Relaxed surfaces of AgIn3P2Se2 (P-4m2)

Miller indices refer to the conventional cell with roughly a = 4.2 Å, c = 12.3 Å. A slab's termination, or an adsorbate's site, needn't be the most stable one. Unless it was free, the lattice is the bulk crystal's, which may come from another functional.

A (001) slab (4 Ag, 12 In, 8 P and 8 Se atoms), relaxed in r2SCAN+rVV10 with the first 18 atoms held:
32
Lattice="5.8483 0 0 0 5.8483 0 0 0 38.5563" pbc="T T F"
In 0 0 13.239
In 2.924 2.924 13.239
P 4.386 1.462 14.69
P 1.462 4.386 14.69
In 2.924 0 16.136
In 0 2.924 16.136
Se 1.462 1.462 17.681
Se 4.386 4.386 17.681
Ag 0 0 19.278
Ag 2.924 2.924 19.278
Se 4.386 1.462 20.875
Se 1.462 4.386 20.875
In 2.924 0 22.421
In 0 2.924 22.421
P 1.462 1.462 23.866
P 4.386 4.386 23.866
In 0 0 25.317
In 2.924 2.924 25.317
Ag 0 0 8.413
Se 4.137 1.712 8.664
Se 1.712 4.137 8.664
In 2.924 0 10.264
In 0 2.924 10.264
P 1.451 1.451 11.755
P 4.397 4.397 11.755
P 4.375 1.473 26.802
P 1.473 4.375 26.802
In 2.924 0 28.292
In 0 2.924 28.292
Se 1.212 1.212 29.893
Se 4.636 4.636 29.893
Ag 2.924 2.924 30.143
